Relaxed crystal structures

Nd2TcN3 (Immm), relaxed in r2SCAN:
{"group": "Immm", "cell": {"a": 3.535, "b": 3.856, "c": 12.974}, "sites": [["Nd", "4i", 0, 0, 0.3503], ["Tc", "2a", 0, 0, 0], ["N", "2d", 0.5, 0, 0.5], ["N", "4i", 0, 0, 0.161]]}

NdCr2Ge2N (P4/mmm), relaxed in r2SCAN:
{"group": "P4/mmm", "cell": {"a": 4.103, "c": 5.585}, "sites": [["Nd", "1a", 0, 0, 0], ["Cr", "2e", 0, 0.5, 0.5], ["Ge", "2h", 0.5, 0.5, 0.2184], ["N", "1b", 0, 0, 0.5]]}

HfTaN (P4/nmm), no spin, relaxed in r2SCAN:
{"group": "P4/nmm", "origin": 2, "cell": {"a": 3.303, "c": 7.74}, "sites": [["Hf", "2c", 0.25, 0.25, 0.1489], ["Ta", "2c", 0.25, 0.25, 0.5876], ["N", "2c", 0.25, 0.25, 0.8664]]}
